Relaxed structures from a DFT study of one V atom on free-standing graphene with a divacancy whose 4 rim atoms are replaced by O

They can include metastable forms and reference structures, such as a clean host or a free molecule. Learned potentials proposed many of the starting structures, and made any amorphous part.

A slab (C66O4V, net moment 1 μB), relaxed in r2SCAN+rVV10:
71
Lattice="14.7285 0 0 -7.3642 12.7552 0 0 0 14" pbc="T T F"
O 5.719 11.917 6.05
C 5.581 10.803 6.738
O 7.964 10.86 7.055
C 4.309 10.246 7.195
C 6.755 10.165 7.192
C -5.567 10.246 7.415
C 3.112 11.006 7.412
C 6.744 8.808 7.535
C 4.291 8.853 7.451
C 1.867 10.305 7.509
C -4.386 11.035 7.531
C 5.508 8.129 7.565
C 7.964 8.123 7.636
C 0.61 8.18 7.64
C 3.06 8.159 7.587
C -0.622 8.889 7.64
C 1.842 8.881 7.554
C 9.185 8.864 7.584
C -3.117 10.316 7.6
C -0.62 10.303 7.615
C -1.871 11.01 7.618
C 0.621 11.007 7.59
C -1.861 12.419 7.643
C 0.628 12.424 7.64
C -4.331 12.452 7.621
O 1.818 0.404 7.722
C 4.256 0.372 7.672
C 6.746 0.368 7.679
C 9.24 0.367 7.703
C 4.274 1.796 7.745
C 4.28 6.026 7.741
C 3.057 6.746 7.703
C 5.509 6.724 7.709
C 0.609 6.764 7.728
C -4.307 8.171 7.693
C -1.854 8.183 7.691
C -3.094 8.896 7.654
C 3.142 12.431 7.661
C 1.811 1.79 7.778
C 6.745 1.782 7.756
C 9.219 1.782 7.816
C 3.043 2.498 7.773
C 5.504 2.487 7.775
C 7.976 2.485 7.813
C 0.602 3.917 7.846
C 3.047 3.911 7.794
C 5.507 3.905 7.803
C 7.971 3.903 7.84
C 1.827 4.624 7.802
C 4.282 4.613 7.788
C 6.738 4.607 7.818
C 1.828 6.046 7.752
C 6.736 6.019 7.775
C 9.198 6.029 7.807
C -3.077 6.053 7.824
C -0.618 6.054 7.793
C 7.967 6.727 7.752
C -1.853 6.769 7.772
C 10.421 6.755 7.785
V 6.311 12.537 7.783
C 11.727 0.366 7.919
O -0.634 1.82 7.929
C 11.678 1.785 7.947
C 0.61 2.498 7.85
C 10.44 2.504 7.888
C -1.843 3.932 7.908
C 10.43 3.917 7.885
C -0.612 4.647 7.859
C 9.195 4.62 7.852
C 11.646 4.637 7.886
C 12.861 2.556 7.95

A slab (C66O4V, net moment 3 μB), relaxed in r2SCAN+rVV10:
71
Lattice="14.7285 0 0 -7.3642 12.7552 0 0 0 14" pbc="T T F"
O 5.857 12.1 5.834
C 5.639 10.92 6.443
C 12.753 2.524 6.74
C 4.341 10.309 6.718
C 6.787 10.205 6.756
O 7.979 10.9 6.763
C -1.874 3.897 6.932
C 3.068 8.165 6.943
C 5.512 8.151 6.925
C 6.752 8.826 6.94
C 1.841 8.867 6.941
C 4.304 8.884 6.864
C -5.558 10.254 6.933
C 1.859 10.292 6.927
C 3.096 11.009 6.884
C 4.286 0.361 7.023
C 6.729 0.359 6.978
C 9.172 0.371 7.024
V 13.392 0.771 6.998
C 4.304 1.787 7.013
C 6.724 1.779 6.992
C 9.146 1.792 7.036
C 11.542 1.839 7
C 5.508 2.493 6.995
C 7.93 2.498 7.013
C 10.33 2.539 7.004
C 5.502 3.912 7.007
C 7.944 3.917 7.01
C 10.385 3.938 6.976
C 4.281 4.618 7.029
C 6.722 4.622 7.01
C 9.165 4.638 7.004
C 11.628 4.626 6.983
C -3.085 6.037 7.03
C 4.28 6.032 7.006
C 6.727 6.033 7.01
C 9.185 6.042 7.024
C -1.848 6.731 7.031
C 3.055 6.739 7.004
C 5.505 6.738 6.985
C 7.959 6.738 7.021
C 10.417 6.748 7.035
C 0.612 8.15 7.002
C 7.968 8.134 7.001
C -4.301 8.162 7.026
C -1.846 8.152 7.016
C -3.082 8.874 7.012
C -0.618 8.86 7.004
C 9.194 8.862 6.99
C -3.103 10.294 7.006
C -0.619 10.277 6.993
C -4.361 11.021 7.006
C -1.862 10.986 6.999
C 0.611 10.989 6.976
C -1.855 12.399 6.987
C 0.593 12.408 6.98
C 3.096 2.494 7.072
C 3.061 3.906 7.085
C -0.622 4.569 7.119
C 1.822 4.585 7.142
C -0.619 5.998 7.077
C 1.827 6.015 7.063
C 0.605 6.727 7.064
C -4.295 12.441 7.079
C 3.052 12.429 7.07
O 1.914 0.395 7.248
C 11.555 0.448 7.257
C 1.919 1.774 7.253
C 0.606 3.84 7.285
C 0.724 2.411 7.56
O -0.191 1.632 8.166

A slab (C66O4V, net moment 2 μB), relaxed in r2SCAN+rVV10:
71
Lattice="14.7285 0 0 -7.3642 12.7552 0 0 0 14" pbc="T T F"
C 3.1 3.923 6.643
C 5.557 3.901 6.649
C 1.872 4.632 6.646
C 4.331 4.615 6.613
C 1.856 6.044 6.619
C 4.317 6.021 6.589
C 6.772 6.007 6.648
C 3.081 6.734 6.592
C 5.541 6.711 6.612
C 3.066 8.14 6.618
C 5.525 8.123 6.642
C 4.297 8.832 6.645
C 6.768 0.358 6.739
C 6.789 1.771 6.721
C 3.112 2.523 6.726
C 5.556 2.484 6.702
C 8.021 2.472 6.724
C 0.654 3.943 6.73
C 8.018 3.884 6.702
C 6.784 4.596 6.657
C 9.242 4.587 6.724
C -3.049 6.026 6.741
C -0.602 6.039 6.711
C 9.233 6.004 6.721
C 0.625 6.748 6.658
C 7.999 6.716 6.702
C 10.446 6.729 6.738
C -1.836 6.751 6.728
C 7.982 8.118 6.749
C -1.845 8.169 6.731
C 0.613 8.159 6.668
C 6.744 8.812 6.724
C -0.621 8.871 6.711
C 1.841 8.854 6.658
C 4.285 10.232 6.729
C -0.624 10.283 6.731
C 1.842 10.271 6.71
C 0.608 10.984 6.728
C 0.629 12.397 6.74
C 9.23 0.344 6.763
C 4.307 0.377 6.801
C 4.333 1.798 6.751
C 9.259 1.757 6.762
C 1.891 1.851 6.822
C 0.683 2.549 6.824
C 10.501 2.45 6.791
C -1.802 3.904 6.805
C 10.48 3.873 6.762
C -0.585 4.638 6.757
C 11.689 4.604 6.764
C -4.292 8.151 6.761
C -3.083 8.882 6.764
C 9.199 8.851 6.8
C 6.714 10.206 6.82
C -3.104 10.305 6.792
C 5.507 10.904 6.821
C -1.861 10.998 6.764
C 3.064 10.957 6.756
C -1.832 12.411 6.762
C 3.09 12.378 6.804
C 11.66 0.309 6.881
C 11.765 1.721 6.859
C 12.935 2.517 6.882
C -5.538 10.238 6.878
C -4.367 11.034 6.858
C -4.263 12.446 6.879
O 1.917 0.466 7.022
O -0.53 1.879 7.025
O 7.927 10.876 7.021
O 5.48 12.289 7.023
V 0.016 0 7.411
